Relaxed structures: P-62m Pd2Si(10-10) on Fm-3m Cu(111)

4 cells of Pd2Si(10-10) on 17 of Cu(111), with [1-210] along [2-31]; the film is strained by +4.1% and −0.2% in the plane and −2.4% along its normal. The learned potential PET-MAD placed the film on the substrate, for up to three pairs of terminations. DFT then relaxed up to 6 Å on each side of the interface, with the rest of the substrate held and the rest of the film rigid, and the same atoms of each slab alone.

The strained slab of P-62m Pd2Si(10-10) alone (72 Pd and 36 Si atoms), relaxed in r2SCAN+rVV10:
108
Lattice="-1.262 6.5574 0 -13.8817 -2.1858 0 0 0 28" pbc="T T F"
Pd -10.354 -0.859 6.628
Pd -3.41 0.233 6.628
Si -2.446 6.109 6.648
Pd -13.183 -1.315 6.671
Pd -6.24 -0.222 6.671
Si -12.676 3.588 6.735
Si -5.735 4.68 6.735
Si -9.388 5.023 6.65
Pd -12.234 1.253 6.845
Pd -5.292 2.345 6.845
Pd -1.701 2.382 6.948
Pd -8.64 1.285 6.95
Pd -14.535 2.647 7.786
Pd -10.585 3.265 7.82
Pd -7.595 3.74 7.784
Pd -3.644 4.357 7.822
Si -13.77 0.329 8.38
Si -10.445 0.846 8.355
Si -6.827 1.423 8.38
Si -3.502 1.938 8.354
Pd -8.172 -1.066 8.968
Pd -1.232 0.03 8.964
Pd -12.862 4.641 8.991
Pd -5.92 5.734 8.991
Pd -12.288 1.832 9.82
Pd -5.347 2.925 9.82
Pd -8.798 2.277 9.854
Pd -1.858 3.37 9.854
Si -14.508 3.439 10.213
Si -10.901 4.021 10.221
Si -7.565 4.531 10.213
Si -3.959 5.115 10.221
Pd -10.204 -0.062 10.54
Pd -3.264 1.03 10.54
Pd -13.561 -0.597 10.554
Pd -6.619 0.496 10.554
Si -12.031 0.498 12.024
Si -8.56 1.044 12.024
Si -5.09 1.591 12.024
Pd -14.097 1.96 12.024
Si -1.62 2.137 12.024
Pd -10.627 2.506 12.024
Pd -7.156 3.053 12.024
Pd -3.686 3.599 12.024
Pd -12.803 4.459 12.025
Pd -9.333 5.006 12.025
Pd -5.862 5.552 12.025
Pd -2.392 6.099 12.025
Pd -13.605 -0.658 13.471
Pd -10.134 -0.112 13.471
Pd -6.664 0.435 13.471
Pd -3.193 0.981 13.471
Si -14.436 3.515 13.832
Si -10.965 4.061 13.832
Si -7.495 4.608 13.832
Si -4.025 5.154 13.832
Pd -12.274 1.718 14.202
Pd -8.803 2.265 14.202
Pd -5.333 2.811 14.202
Pd -1.863 3.358 14.202
Pd -11.643 -1.561 15.315
Pd -8.172 -1.014 15.315
Pd -4.702 -0.468 15.315
Pd -1.232 0.079 15.315
Si -13.805 0.236 15.684
Si -10.335 0.783 15.684
Si -6.865 1.329 15.684
Si -3.394 1.876 15.684
Pd -14.236 2.62 16.045
Pd -10.765 3.167 16.045
Pd -7.295 3.713 16.045
Pd -3.824 4.26 16.045
Pd -12.159 1.138 17.431
Pd -8.689 1.684 17.431
Pd -5.219 2.23 17.431
Pd -1.748 2.777 17.431
Pd -13.47 -1.314 17.525
Pd -10 -0.768 17.525
Pd -6.529 -0.221 17.525
Pd -3.059 0.325 17.525
Si -12.658 3.784 17.458
Si -9.188 4.33 17.458
Si -5.717 4.877 17.458
Si -2.247 5.423 17.458
Pd -14.213 2.57 18.852
Pd -10.742 3.116 18.852
Pd -7.272 3.663 18.852
Pd -3.802 4.209 18.852
Si -13.847 0.208 19.37
Si -10.376 0.755 19.37
Si -6.906 1.301 19.37
Si -3.436 1.848 19.37
Pd -11.612 -1.676 19.687
Pd -8.142 -1.13 19.687
Pd -4.671 -0.583 19.687
Pd -1.201 -0.037 19.687
Pd -12.268 1.753 20.717
Pd -8.798 2.299 20.717
Pd -5.327 2.846 20.717
Pd -1.857 3.392 20.717
Si -14.46 3.466 21.043
Si -10.99 4.013 21.043
Si -7.52 4.559 21.043
Si -4.049 5.106 21.043
Pd -13.561 -0.734 21.446
Pd -10.091 -0.188 21.446
Pd -6.62 0.359 21.446
Pd -3.15 0.905 21.446
